Relaxed surfaces of SiO2 (Pm-3m)

Miller indices refer to the conventional cell with roughly a = 11.9 Å. A slab's termination, or an adsorbate's site, needn't be the most stable one. Unless it was free, the lattice is the bulk crystal's, which may come from another functional.

A (111) slab (96 O and 48 Si atoms), relaxed in r2SCAN:
144
Lattice="16.8363 0 0 8.4182 14.5807 0 0 0 26.7527" pbc="T T F"
O 2.584 1.492 7.557
O 14.253 1.492 7.557
O 16.836 1.977 7.575
O 15.161 4.13 7.631
O 18.512 4.13 7.631
O 11.157 11.065 7.631
O 22.516 11.065 7.631
O 8.418 11.597 7.557
O 10.13 13.592 7.575
O 23.542 13.592 7.575
O 12.832 13.967 7.631
O 20.84 13.967 7.631
Si 15.38 2.537 8.029
Si 18.293 2.537 8.029
Si 9.887 12.051 8.029
Si 23.785 12.051 8.029
Si 11.344 14.573 8.029
Si 22.329 14.573 8.029
Si 15.378 4.524 9.234
Si 18.295 4.524 9.234
Si 11.607 11.056 9.234
Si 22.066 11.056 9.234
Si 13.065 13.582 9.234
Si 20.607 13.582 9.234
O 16.836 5.187 9.514
O 12.911 11.987 9.514
O 20.762 11.987 9.514
O 15.342 2.918 9.643
O 18.331 2.918 9.643
O 10.198 11.827 9.643
O 23.474 11.827 9.643
O 11.693 14.416 9.643
O 21.98 14.416 9.643
O 14.245 5.433 9.887
O 19.428 5.433 9.887
O 11.827 9.62 9.887
O 21.845 9.62 9.887
O 14.419 14.109 9.887
O 19.254 14.109 9.887
O 13.136 7.584 10.829
O 20.537 7.584 10.829
O 16.836 13.993 10.829
Si 13.676 6.121 11.224
Si 19.996 6.121 11.224
Si 12.139 8.784 11.224
Si 21.534 8.784 11.224
Si 15.299 14.257 11.224
Si 18.374 14.257 11.224
O 6.711 1.165 11.813
O 10.126 1.165 11.813
O 4.365 5.229 11.813
O 12.472 5.229 11.813
O 6.072 8.186 11.813
O 10.764 8.186 11.813
O 14.854 6.245 12.323
O 18.819 6.245 12.323
O 12.836 9.741 12.323
O 20.837 9.741 12.323
O 14.818 13.175 12.323
O 18.854 13.175 12.323
O 5.957 3.439 12.829
O 10.879 3.439 12.829
O 8.418 7.702 12.829
Si 6.872 2.155 13.076
Si 9.964 2.155 13.076
Si 5.303 4.874 13.076
Si 11.534 4.874 13.076
Si 6.848 7.551 13.076
Si 9.988 7.551 13.076
O 8.418 2.601 13.221
O 6.462 5.99 13.221
O 10.375 5.99 13.221
O 14.88 8.591 13.531
O 18.793 8.591 13.531
O 16.836 11.98 13.531
Si 15.266 7.029 13.677
Si 18.406 7.029 13.677
Si 13.721 9.706 13.677
Si 19.952 9.706 13.677
Si 15.291 12.426 13.677
Si 18.382 12.426 13.677
O 16.836 6.879 13.924
O 14.375 11.141 13.924
O 19.297 11.141 13.924
O 6.4 1.406 14.429
O 10.436 1.406 14.429
O 4.417 4.84 14.429
O 12.419 4.84 14.429
O 6.436 8.335 14.429
O 10.401 8.335 14.429
O 14.49 6.394 14.94
O 19.182 6.394 14.94
O 12.783 9.352 14.94
O 20.89 9.352 14.94
O 15.129 13.415 14.94
O 18.544 13.415 14.94
Si 6.881 0.324 15.529
Si 9.956 0.324 15.529
Si 3.721 5.797 15.529
Si 13.116 5.797 15.529
Si 5.258 8.46 15.529
Si 11.578 8.46 15.529
O 8.418 0.588 15.923
O 4.718 6.997 15.923
O 12.118 6.997 15.923
O 6.001 0.472 16.865
O 10.836 0.472 16.865
O 3.409 4.961 16.865
O 13.427 4.961 16.865
O 5.827 9.148 16.865
O 11.01 9.148 16.865
O 3.275 0.165 17.109
O 13.562 0.165 17.109
O 1.78 2.754 17.109
O 15.056 2.754 17.109
O 6.924 11.662 17.109
O 9.913 11.662 17.109
O 4.492 2.594 17.238
O 12.344 2.594 17.238
O 8.418 9.393 17.238
Si 4.647 0.999 17.519
Si 12.189 0.999 17.519
Si 3.189 3.525 17.519
Si 13.648 3.525 17.519
Si 6.96 10.057 17.519
Si 9.877 10.057 17.519
Si 2.926 0.007 18.723
Si 13.911 0.007 18.723
Si 1.469 2.53 18.723
Si 15.367 2.53 18.723
Si 6.962 12.043 18.723
Si 9.875 12.043 18.723
O 4.414 0.614 19.122
O 12.422 0.614 19.122
O 2.739 3.516 19.122
O 14.097 3.516 19.122
O 6.743 10.451 19.122
O 10.093 10.451 19.122
O 1.712 0.988 19.178
O 15.124 0.988 19.178
O 16.836 2.983 19.196
O 8.418 12.604 19.178
O 11.002 13.089 19.196
O 22.671 13.089 19.196

A (110) slab (96 O and 48 Si atoms), relaxed in r2SCAN:
144
Lattice="11.9051 0 0 0 16.8363 0 0 0 30.5563" pbc="T T F"
O 0.022 3.483 6.692
O 4.317 8.362 8.063
O 7.6 8.383 8.083
Si 11.903 3.753 8.207
O 10.511 4.432 8.813
O 1.161 4.784 8.795
O 1.451 12.381 8.839
O 10.697 11.997 8.851
Si 0.007 12.975 8.887
O 11.69 14.498 9.134
O 0.196 2.399 9.165
O 5.963 6.533 9.218
Si 4.483 7.184 9.241
Si 4.491 9.515 9.225
Si 7.393 9.537 9.241
O 5.936 10.247 9.189
O 3.424 6.013 9.272
O 8.503 6.043 9.307
Si 7.434 7.204 9.26
O 3.408 10.707 9.257
O 8.449 10.754 9.281
Si 2.134 5.29 9.93
Si 9.793 5.29 9.927
Si 9.662 11.431 10.047
Si 2.229 11.453 10.006
O 0.03 0.025 10.267
O 4.366 8.378 10.415
O 7.519 8.401 10.434
Si 0.018 1.639 10.533
O 10.726 6.474 10.539
O 1.126 10.436 10.558
Si 11.893 15.331 10.594
O 2.652 4.083 10.883
O 1.439 6.41 10.884
O 10.471 10.369 10.921
O 9.259 12.728 10.9
O 2.714 12.488 11.129
O 9.299 4.345 11.155
O 1.364 14.732 11.179
O 10.516 1.971 11.267
Si 0.029 6.806 11.543
O 10.642 14.885 11.496
O 1.243 1.926 11.558
Si 11.883 9.95 11.606
O 0.041 8.392 11.851
Si 2.205 3.115 12.089
Si 9.727 3.111 12.098
Si 2.222 13.702 12.102
Si 9.696 13.722 12.12
O 3.525 2.479 12.741
O 8.402 2.473 12.741
O 3.504 14.409 12.715
O 8.384 14.353 12.754
O 11.728 6.047 12.95
O 0.164 10.75 12.982
O 1.412 3.956 13.221
O 10.541 12.881 13.196
O 1.258 13.126 13.249
O 10.688 3.639 13.29
O 5.962 1.81 13.398
O 5.949 15.022 13.382
O 7.877 16.833 13.438
O 4.036 0.015 13.478
Si 4.401 1.576 13.721
Si 7.523 1.556 13.708
Si 0.01 4.615 13.671
Si 0.014 12.191 13.698
Si 4.396 15.302 13.723
Si 7.502 15.293 13.726
O 4.071 14.882 15.243
O 7.836 1.915 15.253
O 4.087 1.966 15.259
O 0.017 4.853 15.25
O 0.005 11.993 15.263
O 7.824 14.909 15.256
Si 7.516 1.545 16.794
Si 4.4 1.555 16.792
Si 0.017 4.631 16.826
Si 4.385 15.275 16.79
Si 7.511 15.275 16.808
Si 11.899 12.223 16.856
O 4.034 0.001 17.014
O 5.958 1.815 17.116
O 5.946 15.023 17.096
O 7.872 16.831 17.06
O 1.24 3.656 17.238
O 10.667 13.2 17.21
O 10.523 3.965 17.288
O 1.397 12.888 17.281
O 0.202 6.064 17.54
O 11.709 10.786 17.55
O 3.516 2.456 17.782
O 8.402 2.473 17.754
O 3.501 14.37 17.757
O 8.384 14.35 17.767
Si 2.206 3.118 18.412
Si 9.714 3.118 18.397
Si 2.19 13.724 18.425
Si 9.715 13.723 18.417
O 0.02 8.432 18.625
Si 11.898 6.872 18.918
O 10.675 1.954 18.978
Si 0.013 10.007 18.954
O 1.227 14.903 18.961
O 10.503 14.865 19.238
O 1.398 2.033 19.301
O 2.66 4.353 19.36
O 9.293 12.483 19.35
O 9.261 4.103 19.604
O 10.485 6.444 19.579
O 1.424 10.421 19.599
O 2.656 12.739 19.605
Si -0.001 1.533 19.936
O 1.158 6.454 19.962
O 7.527 8.432 20.049
O 10.715 10.351 19.959
Si -0.001 15.221 19.981
O 4.359 8.437 20.062
O 0.007 16.821 20.241
Si 2.191 5.363 20.525
Si 9.703 5.377 20.486
Si 2.135 11.527 20.557
Si 9.779 11.527 20.576
O 3.422 6.092 21.224
O 8.464 6.077 21.202
Si 4.49 7.287 21.248
Si 7.404 7.281 21.235
Si 4.477 9.621 21.241
Si 7.422 9.615 21.23
O 3.414 10.795 21.214
O 8.486 10.787 21.194
O 5.945 6.576 21.274
O 5.951 10.288 21.261
O 0.169 14.438 21.343
O 11.7 2.354 21.354
O 1.441 4.456 21.674
O 10.705 4.834 21.671
O 1.162 12.052 21.686
O 10.505 12.386 21.689
Si 0.001 3.823 21.924
Si 11.897 13.07 22.267
O 4.317 8.445 22.414
O 7.59 8.437 22.4
O 0.027 13.324 23.795
